Relaxed surfaces of SrSnN2 (R-3m)

Miller indices refer to the conventional cell with roughly a = 3.4 Å, c = 17.5 Å. A slab's termination, or an adsorbate's site, needn't be the most stable one. Unless it was free, the lattice is the bulk crystal's, which may come from another functional.

A (10-14) slab (12 N, 6 Sn and 6 Sr atoms), relaxed in r2SCAN:
24
Lattice="3.3956 0 0 0 6.9877 0 0 0 27.8701" pbc="T T F"
Sr 1.698 1.995 7.566
N 0 4.033 7.743
N 0 0.042 7.982
Sn 1.698 5.49 8.019
N 1.698 5.654 10.184
Sn 0 0.221 10.269
Sr 0 3.617 10.269
N 1.698 1.701 10.355
N 0 0.345 12.558
Sn 1.698 1.848 12.725
Sr 1.698 5.346 12.701
N 0 3.373 12.871
N 1.698 1.965 14.999
Sn 0 3.489 15.145
Sr 0 6.979 15.169
N 1.698 4.993 15.312
N 0 3.636 17.515
Sr 1.698 1.721 17.601
Sn 1.698 5.116 17.601
N 0 6.671 17.686
N 1.698 5.296 19.888
Sn 0 6.835 19.851
N 1.698 1.305 20.127
Sr 0 3.342 20.304

A (11-23) slab (28 N, 14 Sn and 14 Sr atoms), relaxed in r2SCAN:
56
Lattice="6.1072 0 0 1.8879 11.6101 0 0 0 26.8034" pbc="T T F"
Sn 4.027 9.688 7.663
Sr 7.334 11.337 7.974
N 4.687 7.789 8.174
Sr 6.004 5.738 8.264
N 3.487 0.713 8.991
N 2.369 9.365 9.039
N 1.025 3.664 9.093
N 5.208 10.924 9.241
Sn 1.809 1.824 9.521
Sn 3.168 7.29 9.57
Sr 4.845 2.933 9.805
N 3.887 5.258 9.812
Sr 6.189 8.778 9.978
N 0.314 0.633 10.285
N 1.282 6.6 10.489
Sn 2.041 4.593 10.84
Sn 2.971 10.296 10.956
N 2.78 2.506 11.359
N 3.853 8.238 11.4
Sr 4.185 0.253 11.488
Sr 5.203 6.033 11.809
N 6.444 3.874 12.238
N 7.403 9.645 12.215
Sn 1.162 1.844 12.704
Sn 2.148 7.572 12.714
N 3.83 11.296 12.825
N 2.899 5.53 13.048
Sr 4.219 3.286 13.402
Sr 5.163 9.091 13.402
N 5.539 1.043 13.755
N 6.497 6.887 13.979
Sn 1.169 4.728 14.099
Sn 2.071 10.61 14.089
N 1.995 2.699 14.565
N 2.923 8.538 14.589
Sr 3.235 0.539 14.994
Sr 4.253 6.319 15.316
N 5.658 4.067 15.444
N 6.473 9.944 15.403
Sn 7.355 7.886 15.848
Sn 6.397 1.98 15.963
N 2.937 11.583 16.314
N 2.018 5.939 16.518
Sr 4.138 9.405 16.826
N 4.551 1.315 16.992
Sr 3.593 3.64 16.999
Sn 7.159 10.893 17.233
Sn 6.63 4.748 17.282
N 5.119 7.258 17.562
N 1.306 2.908 17.711
N 4.952 5.86 17.813
N 1.85 8.817 17.765
Sr 2.435 0.835 18.539
N 5.639 10.394 18.629
Sr 2.993 6.845 18.829
Sn 6.299 8.494 19.141
